Relaxed crystal structures

MnRu (Pmma), no spin, relaxed in r2SCAN:
{"group": "Pmma", "cell": {"a": 4.085, "b": 2.628, "c": 4.482}, "sites": [["Mn", "2e", 0.25, 0, 0.3412], ["Ru", "2f", 0.25, 0.5, 0.8183]]}

CrRu (Pmma), relaxed in r2SCAN:
{"group": "Pmma", "cell": {"a": 4.26, "b": 2.817, "c": 4.408}, "sites": [["Cr", "2e", 0.25, 0, 0.3077], ["Ru", "2f", 0.25, 0.5, 0.8009]]}

CrRu (Pmma), relaxed in PBEsol:
{"group": "Pmma", "cell": {"a": 4.15, "b": 2.667, "c": 4.481}, "sites": [["Cr", "2e", 0.25, 0, 0.3295], ["Ru", "2f", 0.25, 0.5, 0.8144]]}

FeRu (R-3m), relaxed in r2SCAN:
{"group": "R-3m", "cell": {"a": 2.677, "c": 12.537}, "sites": [["Fe", "3a", 0, 0, 0], ["Ru", "3b", 0, 0, 0.5]]}

FeRu (P63/mmc), relaxed in r2SCAN:
{"group": "P6_3/mmc", "cell": {"a": 2.679, "c": 8.306}, "sites": [["Ru", "2a", 0, 0, 0], ["Fe", "2c", "1/3", "2/3", 0.25]]}

FeRu (P63/mmc), relaxed in PBEsol:
{"group": "P6_3/mmc", "cell": {"a": 2.596, "c": 8.196}, "sites": [["Ru", "2a", 0, 0, 0], ["Fe", "2c", "1/3", "2/3", 0.25]]}

RuSb (Pnma), relaxed in r2SCAN:
{"group": "Pnma", "cell": {"a": 5.884, "b": 3.809, "c": 6.606}, "sites": [["Ru", "4c", 0.0049, 0.25, 0.2077], ["Sb", "4c", 0.2007, 0.25, 0.5819]]}
